Relaxed structures: Fm-3m SrS(100) on I-42d ZnSnAs2(100)

4 cells of SrS(100) on 1 of ZnSnAs2(100), with [001] along [010]; the film is strained by −2.8% and −2.9% in the plane and +1.1% along its normal. The learned potential PET-MAD placed the film on the substrate, for up to three pairs of terminations. DFT then relaxed up to 6 Å on each side of the interface, with the rest of the substrate held and the rest of the film rigid, and the same atoms of each slab alone.

The interface (32 As, 24 S, 16 Sn, 24 Sr and 16 Zn atoms), relaxed in r2SCAN+rVV10:
112
Lattice="5.8506 0 0 0 11.709 0 0 0 56" pbc="T T F"
Sn 5.369 6.289 7.588
Zn 5.843 0.044 9.246
As 1.626 1.674 9.368
As 4.205 10.082 9.389
As 4.992 4.964 9.786
As 0.973 6.69 9.766
Sn 2.871 0.051 10.997
Zn 0.171 2.835 10.967
Zn 3.015 5.795 11.06
Sn 5.757 8.783 11.079
As 1.502 4.369 12.376
As 4.541 1.495 12.468
As 4.187 7.327 12.567
As 1.461 10.225 12.636
Zn 0 0 13.968
Sn 2.925 2.927 13.968
Sn 0 5.854 13.968
Zn 2.925 8.782 13.968
As 4.388 10.245 15.293
As 1.325 1.464 15.431
As 1.6 7.318 15.431
As 4.388 4.391 15.568
Sn 2.925 0 16.893
Zn 0 2.927 16.893
Zn 2.925 5.854 16.893
Sn 0 8.782 16.893
As 1.463 4.391 18.218
As 4.526 1.464 18.356
As 4.25 7.318 18.356
As 1.463 10.245 18.494
Zn 0 0 19.819
Sn 2.925 2.927 19.819
Sn 0 5.854 19.819
Zn 2.925 8.782 19.819
As 4.388 10.245 21.144
As 1.325 1.464 21.281
As 1.6 7.318 21.281
As 4.388 4.391 21.419
Sn 2.925 0 22.744
Zn 0 2.927 22.744
Zn 2.925 5.854 22.744
Sn 0 8.782 22.744
As 1.463 4.391 24.069
As 4.526 1.464 24.207
As 4.25 7.318 24.207
As 1.463 10.245 24.344
Zn 0 0 25.669
Sn 2.925 2.927 25.669
Sn 0 5.854 25.669
Zn 2.925 8.782 25.669
As 4.416 10.215 26.928
As 1.333 1.465 27.14
As 1.596 7.326 27.129
As 4.365 4.41 27.28
Sn 2.924 11.603 28.517
Zn 5.845 2.953 28.599
Zn 2.882 5.864 28.649
Sn 5.752 8.711 28.583
As 4.617 1.291 30.061
As 1.15 4.716 30.075
As 4.47 7.088 30.137
As 1.285 10.364 30.13
Sn 2.669 2.833 30.576
Zn 2.657 8.483 30.796
S 2.013 2.051 33.033
S 2.008 7.905 33.144
Sr 1.881 5.01 33.249
Sr 4.937 7.817 33.2
Sr 1.952 10.806 33.231
Sr 4.942 1.942 33.256
S 4.795 4.853 33.367
S 4.871 10.742 33.385
Sr 1.984 2.022 36.306
S 4.91 1.991 36.272
S 1.941 4.941 36.279
Sr 4.869 4.926 36.285
S 4.908 7.843 36.276
Sr 1.983 7.878 36.273
S 1.965 10.813 36.273
Sr 4.892 10.767 36.289
S 1.968 2.006 39.314
Sr 4.893 2.006 39.314
Sr 1.968 4.933 39.314
S 4.893 4.933 39.314
S 1.968 7.86 39.314
Sr 4.893 7.86 39.314
Sr 1.968 10.787 39.314
S 4.893 10.787 39.314
Sr 1.968 2.006 42.359
S 4.893 2.006 42.359
S 1.968 4.933 42.359
Sr 4.893 4.933 42.359
Sr 1.968 7.86 42.359
S 4.893 7.86 42.359
S 1.968 10.787 42.359
Sr 4.893 10.787 42.359
S 1.972 2.01 45.388
Sr 4.897 2.008 45.407
Sr 1.972 4.935 45.407
S 4.898 4.937 45.388
S 1.972 7.864 45.388
Sr 4.897 7.862 45.407
Sr 1.972 10.79 45.407
S 4.898 10.792 45.388
Sr 1.972 2.007 48.38
S 4.898 2.009 48.424
S 1.973 4.936 48.424
Sr 4.898 4.934 48.38
Sr 1.972 7.862 48.38
S 4.898 7.863 48.424
S 1.973 10.79 48.424
Sr 4.898 10.789 48.38

The strained slab of Fm-3m SrS(100) alone (24 S and 24 Sr atoms), relaxed in r2SCAN+rVV10:
48
Lattice="5.8506 0 0 0 11.709 0 0 0 28.8" pbc="T T F"
S 1.974 2.008 6.811
S 4.9 4.936 6.813
S 1.975 7.863 6.813
S 4.901 10.79 6.812
Sr 4.9 2.007 6.855
Sr 1.974 4.935 6.857
Sr 4.901 7.862 6.859
Sr 1.975 10.789 6.858
Sr 1.972 2.008 9.829
S 4.897 2.01 9.847
S 1.972 4.935 9.849
Sr 4.896 4.935 9.832
Sr 1.972 7.862 9.831
S 1.972 10.79 9.85
Sr 4.898 10.791 9.83
S 4.897 7.865 9.85
S 1.97 2.007 12.879
Sr 4.896 2.007 12.879
Sr 1.97 4.934 12.879
S 4.896 4.934 12.879
S 1.97 7.861 12.879
Sr 4.896 7.861 12.879
Sr 1.97 10.789 12.879
S 4.896 10.789 12.879
Sr 1.97 2.007 15.925
S 4.896 2.007 15.925
S 1.97 4.934 15.925
Sr 4.896 4.934 15.925
Sr 1.97 7.861 15.925
S 4.896 7.861 15.925
S 1.97 10.789 15.925
Sr 4.896 10.789 15.925
S 1.975 2.011 18.954
Sr 4.9 2.009 18.972
Sr 1.974 4.937 18.972
S 4.9 4.939 18.954
S 1.975 7.866 18.954
Sr 4.9 7.864 18.972
Sr 1.974 10.791 18.972
S 4.9 10.793 18.954
Sr 1.975 2.008 21.945
Sr 4.9 4.936 21.945
Sr 1.975 7.863 21.945
Sr 4.9 10.79 21.945
S 4.901 2.01 21.989
S 1.975 4.937 21.989
S 4.901 7.864 21.989
S 1.975 10.792 21.989

The interface (32 As, 24 S, 16 Sn, 24 Sr and 16 Zn atoms), relaxed in r2SCAN+rVV10:
112
Lattice="5.8506 0 0 0 11.709 0 0 0 56" pbc="T T F"
As 1.032 0.709 7.135
As 5.17 10.6 7.161
Sn 0.461 8.628 8.696
Sn 3.039 11.505 8.68
Zn 0.359 2.326 8.829
Zn 2.297 6.576 9.106
As 1.407 4.38 9.861
As 4.326 7.476 10.088
As 4.421 1.465 10.167
As 1.544 10.243 10.434
Zn 5.836 0.019 11.598
Sn 2.889 2.984 11.592
Sn 5.789 5.855 11.551
Zn 2.964 8.775 11.664
As 4.388 10.245 12.925
As 1.325 1.464 13.063
As 1.6 7.318 13.063
As 4.388 4.391 13.201
Sn 2.925 0 14.526
Zn 0 2.927 14.526
Zn 2.925 5.854 14.526
Sn 0 8.782 14.526
As 1.463 4.391 15.851
As 4.526 1.464 15.988
As 4.25 7.318 15.988
As 1.463 10.245 16.126
Zn 0 0 17.451
Sn 2.925 2.927 17.451
Sn 0 5.854 17.451
Zn 2.925 8.782 17.451
As 4.388 10.245 18.776
As 1.325 1.464 18.914
As 1.6 7.318 18.914
As 4.388 4.391 19.051
Sn 2.925 0 20.376
Zn 0 2.927 20.376
Zn 2.925 5.854 20.376
Sn 0 8.782 20.376
As 1.463 4.391 21.701
As 4.526 1.464 21.839
As 4.25 7.318 21.839
As 1.463 10.245 21.977
Zn 0 0 23.302
Sn 2.925 2.927 23.302
Sn 0 5.854 23.302
Zn 2.925 8.782 23.302
As 4.388 10.245 24.627
As 1.325 1.464 24.764
As 1.6 7.318 24.764
As 4.388 4.391 24.902
Zn 5.785 2.894 26.173
Zn 2.921 5.853 26.244
Sn 0.048 8.855 26.224
Sn 2.992 0.004 26.268
As 1.369 4.35 27.411
As 4.364 7.328 27.627
As 4.432 1.613 27.771
As 1.508 10.268 27.961
Zn 0.586 0.714 28.787
Zn 2.579 8.248 28.919
Sn 5.713 5.652 29.122
Sn 2.442 2.747 29.182
As 3.569 4.784 30.628
As 1.889 6.628 30.568
S 4.361 1.282 33.593
S 1.433 10.077 33.615
Sr 1.436 1.288 33.68
S 1.43 4.196 33.672
Sr 4.364 4.218 33.724
Sr 1.435 7.14 33.715
S 4.368 7.153 33.676
Sr 4.358 10.065 33.691
S 1.432 1.285 36.677
Sr 4.357 1.289 36.665
Sr 1.432 4.215 36.688
S 4.356 4.213 36.711
S 1.433 7.144 36.712
Sr 4.358 7.144 36.687
Sr 1.431 10.069 36.669
S 4.356 10.075 36.68
Sr 1.431 1.289 39.721
S 4.357 1.289 39.721
S 1.431 4.216 39.721
Sr 4.357 4.216 39.721
Sr 1.431 7.143 39.721
S 4.357 7.143 39.721
S 1.431 10.07 39.721
Sr 4.357 10.07 39.721
S 1.431 1.289 42.766
Sr 4.357 1.289 42.766
Sr 1.431 4.216 42.766
S 4.357 4.216 42.766
S 1.431 7.143 42.766
Sr 4.357 7.143 42.766
Sr 1.431 10.07 42.766
S 4.357 10.07 42.766
Sr 1.435 1.291 45.814
S 4.361 1.293 45.795
S 1.436 4.22 45.795
Sr 4.361 4.218 45.814
Sr 1.435 7.146 45.814
S 4.361 7.147 45.795
S 1.436 10.075 45.795
Sr 4.361 10.073 45.814
S 1.437 1.292 48.83
Sr 4.362 1.29 48.786
Sr 1.436 4.217 48.786
S 4.362 4.219 48.83
S 1.437 7.146 48.83
Sr 4.362 7.145 48.786
Sr 1.436 10.072 48.786
S 4.362 10.073 48.83
